Relaxed structures from a DFT study of these cases:
- isopropoxodimethylaluminium adsorbed on a full inhibitor layer of acetylacetone (enol) (bound by Hacac → C5H7O2* + ½ H2; 2.7 per nm²) on bare W(110)
- the reaction [C5H7O2]* + AlMe2(OiPr) → Me* + [C5H7O2]AlMe(OiPr)* (AlMe2(OiPr) = isopropoxodimethylaluminium) at a full inhibitor layer of acetylacetone (enol) (bound by Hacac → C5H7O2* + ½ H2; 2.7 per nm²) on bare W(110)
- the reaction AlMe2(OiPr) → AlMe(OiPr)* + Me* (AlMe2(OiPr) = isopropoxodimethylaluminium) at a full inhibitor layer of acetylacetone (enol) (bound by Hacac → C5H7O2* + ½ H2; 2.7 per nm²) on bare W(110)
- the reaction AlMe2(OiPr) → AlC4H10O* + CH3* (AlMe2(OiPr) = isopropoxodimethylaluminium) at a full inhibitor layer of acetylacetone (enol) (bound by Hacac → C5H7O2* + ½ H2; 2.7 per nm²) on bare W(110)
- isopropoxodimethylaluminium adsorbed on a full inhibitor layer of acetylacetone (enol) (bound by Hacac → C5H7O2* + ½ H2; 2.7 per nm²), less one molecule per cell, on bare W(110)
- the reaction AlMe2(OiPr) → AlC4H10O* + CH3* (AlMe2(OiPr) = isopropoxodimethylaluminium) at a full inhibitor layer of acetylacetone (enol) (bound by Hacac → C5H7O2* + ½ H2; 2.7 per nm²), less one molecule per cell, on bare W(110)

They can include metastable forms and reference structures, such as a clean host or a free molecule. Learned potentials proposed many of the starting structures, and made any amorphous part.

A slab (AlC25H41O9W84), relaxed in r2SCAN+rVV10 with the first 42 atoms held:
160
Lattice="12.9382 0 0 -5.9863 11.47 0 0 0 27.5" pbc="T T F"
W 3.862 0.273 6
W 11.586 0.819 6
W 6.373 1.365 6
W 1.159 1.912 6
W 8.883 2.458 6
W 3.669 3.004 6
W -1.545 3.55 6
W 6.179 4.096 6
W 0.965 4.643 6
W 8.69 5.189 6
W 3.476 5.735 6
W -1.738 6.281 6
W 5.986 6.827 6
W 0.772 7.374 6
W 8.497 7.92 6
W 3.283 8.466 6
W -1.931 9.012 6
W 5.793 9.558 6
W 0.579 10.104 6
W -4.635 10.651 6
W 3.09 11.197 6
W 0 0 8.235
W 7.724 0.546 8.235
W 2.51 1.092 8.235
W 10.235 1.639 8.235
W 5.021 2.185 8.235
W -0.193 2.731 8.235
W 7.531 3.277 8.235
W 2.317 3.823 8.235
W 10.042 4.37 8.235
W 4.828 4.916 8.235
W -0.386 5.462 8.235
W 7.338 6.008 8.235
W 2.124 6.554 8.235
W -3.09 7.101 8.235
W 4.635 7.647 8.235
W -0.579 8.193 8.235
W 7.145 8.739 8.235
W 1.931 9.285 8.235
W -3.283 9.832 8.235
W 4.441 10.378 8.235
W -0.772 10.924 8.235
W 11.598 0.823 10.433
W 8.865 2.477 10.447
W 8.664 5.19 10.441
W 5.777 9.558 10.449
W 3.859 0.271 10.496
W 6.377 1.334 10.5
W 1.158 1.889 10.489
W 3.653 3.006 10.475
W -1.539 3.541 10.488
W 6.168 4.071 10.453
W 0.948 4.657 10.467
W 3.477 5.716 10.503
W -1.763 6.277 10.474
W 5.98 6.836 10.467
W 0.755 7.367 10.452
W 8.511 7.934 10.49
W 3.254 8.442 10.467
W -1.928 9.022 10.468
W 0.574 10.104 10.516
W -4.643 10.636 10.509
W 3.101 11.179 10.451
W 7.831 0.558 12.62
W 2.52 1.035 12.621
W 10.22 1.585 12.603
W 4.925 4.907 12.631
W 7.375 5.975 12.555
W -0.582 8.072 12.582
W 4.423 10.26 12.557
W 5.037 2.138 12.735
W -0.126 2.764 12.689
W 7.532 3.256 12.666
W 2.264 3.781 12.718
W 10 4.387 12.66
W -0.417 5.387 12.664
W 2.108 6.557 12.727
W -3.113 7.112 12.676
W 4.663 7.612 12.695
W 7.09 8.724 12.725
W 1.931 9.268 12.699
W -3.212 9.816 12.691
W 6.899 11.396 12.785
W -0.803 10.889 12.855
O 11.942 1.465 14.047
O 4.236 3.66 14.126
O 1.091 10.769 14.066
O 7.73 1.903 14.284
O 4.799 6.254 14.296
C 0.95 7.911 14.289
O -3.586 11.274 14.328
O -0.504 4.16 14.364
O -3.47 8.609 14.507
C 6.4 2.156 14.63
C 2.551 5.267 14.63
H -0.146 8.097 14.557
C 5.483 0.983 14.67
C 10.665 1.634 14.674
C 10.267 3.028 14.671
C 2.966 3.856 14.743
C -1.891 4.253 14.664
C 3.456 6.446 14.653
C 8.02 8.616 14.729
C -4.951 11.26 14.731
H 1.478 8.725 14.829
C 7.397 9.931 14.842
H 1.115 7.051 14.928
C -0.024 11.065 14.953
H 9.325 3.151 15.194
H 4.623 1.169 15.309
H 1.682 5.39 15.276
H 7.99 6.598 15.44
H 6.492 9.904 15.439
H 0.776 1.789 15.486
H 6.782 4.077 15.546
Al -2.093 9.514 15.457
H 4.582 11.136 15.5
H -1.724 6.161 15.656
C 7.622 7.584 15.747
H 3.911 8.278 15.691
C 10.293 0.692 15.768
C 0.741 0.762 15.842
C 6.381 3.094 15.814
C -2.145 5.169 15.82
H 6.535 7.523 15.811
H 9.209 0.723 15.873
C 3.464 7.301 15.9
H 9.72 5.279 15.979
H 3.039 2.158 16.062
C 2.82 3.224 16.087
H -0.249 0.577 16.244
H 5.384 3.231 16.216
O -1.239 8.199 16.246
H 2.481 7.45 16.33
H 1.794 3.347 16.433
C 0.431 10.797 16.369
H 0.676 9.749 16.536
H 1.328 11.402 16.542
H 7.016 2.663 16.599
H 4.084 6.793 16.648
H 1.449 0.647 16.657
H 10.74 0.946 16.737
H -1.708 4.74 16.733
H 8.03 7.817 16.739
H 3.477 3.711 16.818
H 3.345 0.197 16.878
C -2.728 10.587 16.989
H -0.324 11.1 17.09
H -3.781 10.367 17.185
H 0.003 6.128 17.305
H 1.055 7.532 17.541
C -1.048 7.996 17.635
H -2.608 6.514 17.921
C 0.128 7.058 17.863
H -2.187 10.313 17.897
H -0.786 8.951 18.115
H -3.136 8.183 18.168
C -2.312 7.485 18.316
H 0.231 6.818 18.923
H -2.147 7.383 19.392

A slab (AlC25H41O9W84), relaxed in r2SCAN+rVV10 with the first 42 atoms held:
160
Lattice="12.9382 0 0 -5.9863 11.47 0 0 0 27.5" pbc="T T F"
W 3.862 0.273 6
W 11.586 0.819 6
W 6.373 1.365 6
W 1.159 1.912 6
W 8.883 2.458 6
W 3.669 3.004 6
W -1.545 3.55 6
W 6.179 4.096 6
W 0.965 4.643 6
W 8.69 5.189 6
W 3.476 5.735 6
W -1.738 6.281 6
W 5.986 6.827 6
W 0.772 7.374 6
W 8.497 7.92 6
W 3.283 8.466 6
W -1.931 9.012 6
W 5.793 9.558 6
W 0.579 10.104 6
W -4.635 10.651 6
W 3.09 11.197 6
W 0 0 8.235
W 7.724 0.546 8.235
W 2.51 1.092 8.235
W 10.235 1.639 8.235
W 5.021 2.185 8.235
W -0.193 2.731 8.235
W 7.531 3.277 8.235
W 2.317 3.823 8.235
W 10.042 4.37 8.235
W 4.828 4.916 8.235
W -0.386 5.462 8.235
W 7.338 6.008 8.235
W 2.124 6.554 8.235
W -3.09 7.101 8.235
W 4.635 7.647 8.235
W -0.579 8.193 8.235
W 7.145 8.739 8.235
W 1.931 9.285 8.235
W -3.283 9.832 8.235
W 4.441 10.378 8.235
W -0.772 10.924 8.235
W 11.599 0.828 10.433
W 8.671 5.19 10.449
W 0.754 7.367 10.433
W 5.781 9.558 10.448
W 3.101 11.179 10.445
W 3.838 0.271 10.478
W 6.363 1.348 10.505
W 1.155 1.901 10.485
W 8.856 2.464 10.455
W 3.65 3.009 10.476
W -1.538 3.54 10.509
W 6.161 4.074 10.479
W 0.947 4.639 10.457
W 3.477 5.716 10.509
W -1.753 6.263 10.495
W 5.987 6.837 10.477
W 8.511 7.934 10.484
W 3.268 8.447 10.455
W -1.929 9.011 10.461
W 0.588 10.114 10.483
W -4.633 10.632 10.51
W 4.43 10.264 12.533
W 2.523 1.038 12.625
W 10.197 1.568 12.605
W 7.549 3.256 12.633
W 7.393 5.961 12.582
W 2.104 6.576 12.621
W -3.072 7.046 12.625
W -0.558 8.189 12.566
W 7.837 0.505 12.669
W -0.155 2.779 12.731
W 2.25 3.785 12.731
W 9.968 4.308 12.745
W 4.919 4.96 12.697
W -0.382 5.427 12.68
W 4.682 7.617 12.701
W 7.12 8.72 12.735
W 1.886 9.272 12.672
W -0.816 10.883 12.699
W 6.926 11.404 12.745
W 5.002 2.126 12.769
W -3.199 9.793 12.782
O 11.962 1.393 14.063
O 4.123 3.742 14.136
O 7.573 1.913 14.242
O -0.675 4.059 14.345
C -1.255 6.976 14.269
O 1.487 10.708 14.314
O -3.511 11.271 14.347
O 4.61 6.388 14.378
C 6.223 1.999 14.645
C 10.167 2.811 14.65
C 2.393 5.368 14.591
C 3.23 6.59 14.611
C 5.505 0.711 14.663
C 10.663 1.454 14.658
H -2.288 6.876 14.671
H -0.856 7.941 14.67
C 0.116 10.818 14.692
C -4.881 11.343 14.705
C 2.864 3.979 14.781
C -2.058 4.086 14.759
H -0.695 6.228 14.842
O -3.621 8.736 14.832
C 7.847 8.722 14.772
C 7.297 10.096 14.779
H 9.21 2.856 15.157
H 1.481 5.491 15.175
H 4.608 0.739 15.279
H 0.948 1.901 15.4
H 6.385 10.191 15.359
H 4.521 10.908 15.377
H 6.405 3.899 15.642
H 7.674 6.741 15.584
H 3.504 8.491 15.582
C 10.308 0.462 15.712
C 0.909 0.888 15.796
C 3.013 7.531 15.768
H 6.222 7.727 15.785
C 7.313 7.752 15.798
H 9.231 0.527 15.876
C 6.157 2.86 15.879
H 1.947 7.719 15.903
H 0.058 9.003 15.883
C -0.137 10.071 15.966
C -2.234 4.664 16.142
H 3.081 2.378 16.195
C 2.782 3.425 16.164
H -0.04 0.756 16.31
H 5.178 2.835 16.342
H -1.832 5.66 16.286
H -1.176 10.231 16.282
H 9.638 4.71 16.375
H 1.709 0.773 16.527
H 1.758 3.5 16.532
Al -3.123 8.924 16.517
H 6.891 2.48 16.601
H 10.821 0.636 16.666
H 3.415 7.099 16.694
H 3.427 4.002 16.838
H 7.611 8.013 16.838
H 0.496 10.472 16.77
H -1.759 3.992 16.872
O -2.076 7.718 17.095
H -4.82 10.463 17.7
H -0.108 6.102 17.835
H 0.503 7.763 17.785
C -3.798 10.13 17.878
H -3.181 11.021 18.022
C -0.131 7.071 18.338
C -1.559 7.589 18.414
H -2.472 5.671 18.771
H -3.784 9.578 18.823
H -1.542 8.576 18.902
C -2.453 6.664 19.224
H -3.477 7.044 19.254
H 0.288 6.95 19.339
H -2.091 6.572 20.25

A slab (AlC25H41O9W84), relaxed in r2SCAN+rVV10 with the first 42 atoms held:
160
Lattice="12.9382 0 0 -5.9863 11.47 0 0 0 27.5" pbc="T T F"
W 3.862 0.273 6
W 11.586 0.819 6
W 6.373 1.365 6
W 1.159 1.912 6
W 8.883 2.458 6
W 3.669 3.004 6
W -1.545 3.55 6
W 6.179 4.096 6
W 0.965 4.643 6
W 8.69 5.189 6
W 3.476 5.735 6
W -1.738 6.281 6
W 5.986 6.827 6
W 0.772 7.374 6
W 8.497 7.92 6
W 3.283 8.466 6
W -1.931 9.012 6
W 5.793 9.558 6
W 0.579 10.104 6
W -4.635 10.651 6
W 3.09 11.197 6
W 0 0 8.235
W 7.724 0.546 8.235
W 2.51 1.092 8.235
W 10.235 1.639 8.235
W 5.021 2.185 8.235
W -0.193 2.731 8.235
W 7.531 3.277 8.235
W 2.317 3.823 8.235
W 10.042 4.37 8.235
W 4.828 4.916 8.235
W -0.386 5.462 8.235
W 7.338 6.008 8.235
W 2.124 6.554 8.235
W -3.09 7.101 8.235
W 4.635 7.647 8.235
W -0.579 8.193 8.235
W 7.145 8.739 8.235
W 1.931 9.285 8.235
W -3.283 9.832 8.235
W 4.441 10.378 8.235
W -0.772 10.924 8.235
W 0.75 7.372 10.428
W -1.924 9.01 10.446
W 3.101 11.176 10.435
W 3.84 0.273 10.469
W 11.613 0.832 10.46
W 6.358 1.354 10.514
W 1.167 1.903 10.484
W 8.855 2.473 10.453
W 3.653 3.005 10.481
W -1.539 3.539 10.508
W 6.157 4.08 10.487
W 0.942 4.635 10.464
W 8.667 5.191 10.458
W 3.475 5.712 10.506
W -1.758 6.258 10.496
W 5.986 6.834 10.479
W 8.508 7.932 10.476
W 3.271 8.443 10.456
W 5.792 9.557 10.453
W 0.595 10.119 10.478
W -4.639 10.637 10.494
W 4.421 10.307 12.544
W 2.474 0.992 12.646
W 10.207 1.564 12.584
W 7.551 3.281 12.641
W 7.376 5.97 12.612
W 2.059 6.569 12.619
W -3.071 7.038 12.627
W -0.558 8.213 12.557
W 7.852 0.521 12.659
W 2.25 3.78 12.719
W 4.89 4.985 12.716
W -0.386 5.441 12.683
W 4.664 7.656 12.668
W 7.078 8.699 12.74
W 1.906 9.272 12.68
W -3.157 9.788 12.711
W -0.806 10.914 12.709
W 6.87 11.406 12.703
W 4.979 2.136 12.772
W -0.112 2.734 12.761
W 9.986 4.275 12.763
O 7.615 1.937 14.243
O 4.083 3.744 14.152
O -0.582 1.392 14.314
O -0.665 4.092 14.302
O 4.428 6.416 14.322
C -1.34 7.04 14.255
O 1.519 10.723 14.271
C -4.121 10.749 14.545
C 10.971 1.395 14.631
C 6.261 2.026 14.63
C 10.321 2.699 14.632
C 2.279 5.308 14.587
C 3.046 6.564 14.62
H -2.398 6.993 14.646
C 7.468 10.088 14.574
C 5.555 0.725 14.667
H 2.61 1.389 14.679
C -2.044 4.048 14.748
H -0.932 7.994 14.675
C 0.165 10.833 14.704
C 2.802 3.943 14.78
O -3.064 9.842 14.829
H -0.837 6.281 14.863
C 7.257 8.588 14.947
H 9.362 2.635 15.135
H 6.725 10.658 15.127
H 1.351 5.382 15.151
C 2.068 0.584 15.254
H 4.693 0.745 15.328
H 4.766 10.857 15.416
O 8.302 7.867 15.493
H 5.164 8.899 15.458
H 1.134 1.04 15.569
H 6.483 3.919 15.632
H 3.077 8.502 15.581
C 10.564 0.424 15.702
C 2.794 7.469 15.794
H 9.492 0.514 15.884
C 6.18 2.894 15.86
C 6.056 8.417 15.853
H 0.247 9.027 15.859
H 5.846 7.355 15.963
H 1.731 7.452 16.036
C -0.022 10.075 15.979
H 2.716 0.417 16.116
C -2.258 4.627 16.123
C 2.676 3.427 16.182
H -1.975 5.669 16.244
H 3.148 2.46 16.326
H 5.181 2.918 16.282
H -1.049 10.123 16.333
H 1.619 3.338 16.439
H 9.617 4.564 16.363
Al -3.474 8.839 16.369
H 11.103 0.625 16.638
H 6.865 2.487 16.614
H 3.353 7.128 16.674
H 0.632 10.506 16.749
H 6.289 8.833 16.843
H -1.707 4.03 16.863
H 3.139 4.132 16.882
O -2.147 7.883 16.932
H -5.01 10.668 17.451
H -0.211 6.336 17.835
C -4.159 10.054 17.758
H 0.354 8.016 17.893
H -3.397 10.74 18.147
C -1.76 7.764 18.289
C -0.315 7.291 18.358
H -2.603 5.803 18.613
H -4.496 9.466 18.618
H -1.821 8.749 18.78
H 9.213 7.128 18.941
C -2.686 6.808 19.031
H 0.001 7.151 19.394
H -2.432 6.762 20.093

A slab (C20H28O8W84), relaxed in r2SCAN+rVV10 with the first 42 atoms held:
140
Lattice="12.9382 0 0 -5.9863 11.47 0 0 0 25" pbc="T T F"
W 3.862 0.273 6
W 11.586 0.819 6
W 6.373 1.365 6
W 1.159 1.912 6
W 8.883 2.458 6
W 3.669 3.004 6
W -1.545 3.55 6
W 6.179 4.096 6
W 0.965 4.643 6
W 8.69 5.189 6
W 3.476 5.735 6
W -1.738 6.281 6
W 5.986 6.827 6
W 0.772 7.374 6
W 8.497 7.92 6
W 3.283 8.466 6
W -1.931 9.012 6
W 5.793 9.558 6
W 0.579 10.104 6
W -4.635 10.651 6
W 3.09 11.197 6
W 0 0 8.235
W 7.724 0.546 8.235
W 2.51 1.092 8.235
W 10.235 1.639 8.235
W 5.021 2.185 8.235
W -0.193 2.731 8.235
W 7.531 3.277 8.235
W 2.317 3.823 8.235
W 10.042 4.37 8.235
W 4.828 4.916 8.235
W -0.386 5.462 8.235
W 7.338 6.008 8.235
W 2.124 6.554 8.235
W -3.09 7.101 8.235
W 4.635 7.647 8.235
W -0.579 8.193 8.235
W 7.145 8.739 8.235
W 1.931 9.285 8.235
W -3.283 9.832 8.235
W 4.441 10.378 8.235
W -0.772 10.924 8.235
W 3.85 0.279 10.442
W 8.86 2.456 10.449
W 0.749 7.381 10.442
W 3.102 11.175 10.445
W 11.612 0.822 10.485
W 6.365 1.342 10.523
W 1.162 1.912 10.458
W 3.676 3.017 10.452
W -1.547 3.534 10.501
W 6.163 4.064 10.489
W 0.941 4.647 10.462
W 8.67 5.191 10.456
W 3.484 5.721 10.508
W -1.755 6.269 10.479
W 5.994 6.83 10.49
W 8.508 7.934 10.505
W 3.269 8.438 10.467
W -1.932 9.006 10.471
W 5.802 9.558 10.462
W 0.592 10.108 10.498
W -4.64 10.632 10.472
W 2.502 1.057 12.531
W 10.197 1.573 12.634
W 7.576 3.284 12.625
W -0.38 5.469 12.633
W 7.367 5.925 12.621
W -0.614 8.15 12.605
W 4.436 10.323 12.561
W 7.859 0.512 12.713
W -0.081 2.725 12.739
W 2.269 3.795 12.668
W 10.015 4.297 12.7
W 4.896 4.974 12.732
W 2.033 6.558 12.673
W -3.068 7.128 12.672
W 4.658 7.655 12.653
W 1.913 9.272 12.678
W -3.241 9.876 12.699
W -0.849 10.899 12.681
W 6.915 11.455 12.701
W 4.981 2.113 12.823
W 7.025 8.737 12.803
O 8.279 7.186 14.139
O 7.448 1.911 14.23
O 4.082 3.698 14.152
O -0.52 1.4 14.33
O -0.608 4.158 14.25
O 4.338 6.379 14.274
O 1.497 10.653 14.304
C 11.033 1.461 14.676
C 6.109 1.876 14.724
C 10.405 2.772 14.73
C 2.783 3.825 14.734
C -1.984 4.134 14.676
C 2.274 5.182 14.728
C 2.97 6.465 14.68
C 0.12 10.68 14.665
C 5.504 0.537 14.788
C 7.188 7.898 14.759
O -3.288 9.852 14.804
C 7.369 9.351 15.042
H 9.446 2.727 15.239
H 1.314 5.235 15.237
H 4.602 0.506 15.395
H 0.063 8.652 15.359
H 4.863 10.897 15.353
H 2.767 1.853 15.521
H 6.364 6.073 15.532
C -4.369 9.968 15.459
H 3.183 8.384 15.619
H 6.502 9.684 15.604
C 10.629 0.441 15.703
H 6.278 3.768 15.72
H -1.857 6.034 15.654
C -0.21 9.654 15.713
C 2.452 2.858 15.818
H 9.555 0.495 15.884
C -2.205 5.02 15.87
C 6.608 7.079 15.872
C 2.814 7.382 15.86
H -1.276 9.659 15.93
C 6.024 2.732 15.957
H 1.369 2.839 15.953
H 9.666 5.073 16.097
H 1.762 7.463 16.133
H 5.699 7.542 16.251
H 1.056 0.317 16.354
H 5.028 2.711 16.391
H 0.355 9.856 16.633
C -4.378 10.883 16.64
H 11.16 0.609 16.651
H 6.735 2.359 16.704
H 3.366 6.995 16.727
H 7.342 7.014 16.685
H 2.922 3.115 16.776
H -1.675 4.641 16.754
H -3.364 11.165 16.92
H -4.9 10.44 17.49

A slab (AlC20H34O7W84), relaxed in r2SCAN+rVV10 with the first 42 atoms held:
146
Lattice="12.9382 0 0 -5.9863 11.47 0 0 0 27.5" pbc="T T F"
W 3.862 0.273 6
W 11.586 0.819 6
W 6.373 1.365 6
W 1.159 1.912 6
W 8.883 2.458 6
W 3.669 3.004 6
W -1.545 3.55 6
W 6.179 4.096 6
W 0.965 4.643 6
W 8.69 5.189 6
W 3.476 5.735 6
W -1.738 6.281 6
W 5.986 6.827 6
W 0.772 7.374 6
W 8.497 7.92 6
W 3.283 8.466 6
W -1.931 9.012 6
W 5.793 9.558 6
W 0.579 10.104 6
W -4.635 10.651 6
W 3.09 11.197 6
W 0 0 8.235
W 7.724 0.546 8.235
W 2.51 1.092 8.235
W 10.235 1.639 8.235
W 5.021 2.185 8.235
W -0.193 2.731 8.235
W 7.531 3.277 8.235
W 2.317 3.823 8.235
W 10.042 4.37 8.235
W 4.828 4.916 8.235
W -0.386 5.462 8.235
W 7.338 6.008 8.235
W 2.124 6.554 8.235
W -3.09 7.101 8.235
W 4.635 7.647 8.235
W -0.579 8.193 8.235
W 7.145 8.739 8.235
W 1.931 9.285 8.235
W -3.283 9.832 8.235
W 4.441 10.378 8.235
W -0.772 10.924 8.235
W 11.595 0.827 10.447
W 3.662 3.004 10.443
W 8.668 5.2 10.443
W -1.921 8.991 10.45
W 5.784 9.569 10.45
W 3.842 0.282 10.453
W 6.378 1.354 10.509
W 1.146 1.884 10.488
W 8.865 2.461 10.464
W -1.536 3.537 10.505
W 6.165 4.074 10.476
W 0.958 4.653 10.475
W 3.464 5.723 10.471
W -1.753 6.265 10.477
W 5.975 6.816 10.474
W 0.768 7.367 10.471
W 8.5 7.926 10.512
W 3.272 8.434 10.469
W 0.603 10.109 10.479
W -4.642 10.627 10.528
W 3.103 11.192 10.455
W 2.555 1.105 12.622
W 7.564 3.27 12.629
W 2.367 3.798 12.592
W 7.323 5.979 12.581
W 4.641 7.651 12.591
W -0.586 8.141 12.584
W 4.425 10.313 12.557
W -0.811 10.878 12.624
W 7.844 0.532 12.72
W 10.214 1.587 12.656
W -0.112 2.794 12.718
W 9.974 4.373 12.664
W 4.818 4.912 12.726
W -0.347 5.47 12.661
W -3.117 7.1 12.699
W 7.037 8.727 12.747
W 1.897 9.277 12.673
W -3.16 9.813 12.693
W 4.992 2.161 12.752
W 2.082 6.55 12.767
W 6.91 11.411 12.815
O 12.003 1.508 14.135
O 7.383 1.937 14.234
O -3.483 11.235 14.245
O -0.6 4.208 14.319
O -3.545 8.514 14.294
O 1.32 10.67 14.275
C 5.365 0.638 14.655
C 10.711 1.649 14.729
C 6.03 1.951 14.708
C 10.236 3.018 14.726
C -1.981 4.287 14.672
C 8.029 8.586 14.709
C -0.056 10.754 14.653
C -4.832 11.257 14.69
C 7.446 9.943 14.758
Al 3.183 4.956 14.91
H 6.256 5.382 14.948
O 2.484 6.633 14.861
C 5.21 5.701 14.961
H 5.196 6.795 15.015
H 4.416 0.646 15.187
H 9.28 3.093 15.237
H 1.674 8.434 15.303
H -0.361 8.766 15.437
H 6.571 9.954 15.402
H 4.66 11.14 15.523
H 1.253 1.717 15.628
H -1.888 6.244 15.563
H 8.03 6.668 15.668
C -0.489 9.811 15.733
C 10.367 0.687 15.817
C -2.191 5.226 15.828
C 1.045 0.679 15.895
C 2.119 7.606 15.86
C 7.796 7.709 15.906
H 4.053 8.559 15.859
H -1.551 9.961 15.932
H 9.285 0.697 15.963
C 5.995 2.654 16.035
H 6.527 3.604 15.976
H 4.918 5.372 15.983
H 9.693 5.247 16.105
H 0.273 6.574 16.236
H 6.76 7.763 16.24
H 0.056 0.631 16.342
H 4.974 2.842 16.361
H 2.925 2.952 16.535
C 2.64 4.005 16.547
H 1.778 0.355 16.644
H 1.547 4.032 16.606
C 3.351 8.123 16.576
H -1.608 4.897 16.698
H 8.447 8.03 16.729
H 0.076 9.983 16.66
H 10.852 0.935 16.769
H 6.491 2.035 16.795
C 1.094 7.014 16.804
H 3.853 7.327 17.133
H 3.058 8.901 17.285
H 1.54 6.239 17.427
H 3.034 4.445 17.47
H 0.692 7.789 17.459

A slab (AlC20H34O7W84), relaxed in r2SCAN+rVV10 with the first 42 atoms held:
146
Lattice="12.9382 0 0 -5.9863 11.47 0 0 0 27.5" pbc="T T F"
W 3.862 0.273 6
W 11.586 0.819 6
W 6.373 1.365 6
W 1.159 1.912 6
W 8.883 2.458 6
W 3.669 3.004 6
W -1.545 3.55 6
W 6.179 4.096 6
W 0.965 4.643 6
W 8.69 5.189 6
W 3.476 5.735 6
W -1.738 6.281 6
W 5.986 6.827 6
W 0.772 7.374 6
W 8.497 7.92 6
W 3.283 8.466 6
W -1.931 9.012 6
W 5.793 9.558 6
W 0.579 10.104 6
W -4.635 10.651 6
W 3.09 11.197 6
W 0 0 8.235
W 7.724 0.546 8.235
W 2.51 1.092 8.235
W 10.235 1.639 8.235
W 5.021 2.185 8.235
W -0.193 2.731 8.235
W 7.531 3.277 8.235
W 2.317 3.823 8.235
W 10.042 4.37 8.235
W 4.828 4.916 8.235
W -0.386 5.462 8.235
W 7.338 6.008 8.235
W 2.124 6.554 8.235
W -3.09 7.101 8.235
W 4.635 7.647 8.235
W -0.579 8.193 8.235
W 7.145 8.739 8.235
W 1.931 9.285 8.235
W -3.283 9.832 8.235
W 4.441 10.378 8.235
W -0.772 10.924 8.235
W 3.647 2.991 10.427
W 8.664 5.199 10.442
W -1.915 8.995 10.444
W 3.841 0.279 10.455
W 11.59 0.825 10.459
W 6.376 1.351 10.495
W 1.149 1.892 10.499
W 8.856 2.463 10.469
W -1.543 3.531 10.501
W 6.159 4.082 10.482
W 0.959 4.642 10.478
W 3.475 5.731 10.48
W -1.757 6.257 10.467
W 5.988 6.835 10.466
W 0.766 7.373 10.458
W 8.508 7.929 10.498
W 3.274 8.442 10.481
W 5.781 9.56 10.467
W 0.604 10.12 10.471
W -4.643 10.633 10.518
W 3.099 11.19 10.466
W 2.559 1.102 12.632
W 7.546 3.283 12.648
W 2.322 3.811 12.643
W 4.871 4.915 12.576
W -0.395 5.461 12.636
W 7.328 5.984 12.603
W -0.557 8.124 12.572
W 4.419 10.303 12.569
W -0.792 10.87 12.613
W 10.197 1.593 12.669
W 4.989 2.133 12.699
W -0.146 2.79 12.72
W 9.959 4.367 12.683
W 2.087 6.496 12.727
W -3.116 7.092 12.673
W 4.659 7.618 12.749
W 7.089 8.733 12.719
W 1.889 9.27 12.703
W -3.145 9.817 12.678
W 7.83 0.539 12.754
W 6.92 11.406 12.813
O 11.99 1.496 14.137
O -3.457 11.226 14.248
O 7.322 1.98 14.258
O -0.601 4.189 14.303
O -3.477 8.513 14.264
O 1.398 10.729 14.347
H 2.147 4.001 14.636
C 2.247 5.154 14.614
C 5.375 0.618 14.721
C 10.698 1.639 14.737
C 5.942 1.971 14.674
C 10.233 3.015 14.739
C -1.973 4.278 14.688
C 8.111 8.566 14.713
C 7.493 9.909 14.75
C 0.012 10.775 14.672
C -4.808 11.242 14.685
H 5.771 7.348 14.77
Al 2.931 7.963 14.829
H 4.413 0.579 15.222
H 3.149 5.302 15.215
H 1.371 5.393 15.225
H 9.281 3.098 15.257
C 4.831 7.535 15.301
H -0.116 8.748 15.388
H 6.62 9.902 15.398
H 4.662 11.131 15.526
H 6.079 3.868 15.65
H -1.762 6.214 15.597
H 8.039 6.617 15.638
H 1.327 1.676 15.675
C -0.431 9.754 15.68
C 10.366 0.677 15.828
H -1.518 9.774 15.77
C 1.07 0.639 15.911
C 5.726 2.856 15.869
C -2.129 5.215 15.853
H 4.677 6.647 15.925
C 7.975 7.672 15.92
H 9.287 0.676 15.987
H 5.025 8.391 15.957
H 4.66 2.91 16.102
H 9.761 5.294 16.138
H 0.066 0.622 16.327
O 2.162 8.149 16.341
H 7.046 7.831 16.459
H 8.81 7.894 16.595
H 1.768 0.268 16.672
H -1.559 4.843 16.715
H 0.022 9.956 16.658
H 10.861 0.921 16.776
H 6.257 2.475 16.751
H 3.749 9.893 17.602
C 2.566 8.084 17.687
H 3.458 7.443 17.785
H 1.199 6.472 18.11
H 2.067 10.142 18.083
C 2.926 9.476 18.188
H 0.546 8.084 18.43
C 1.442 7.462 18.5
H 3.227 9.454 19.238
H 1.72 7.366 19.552
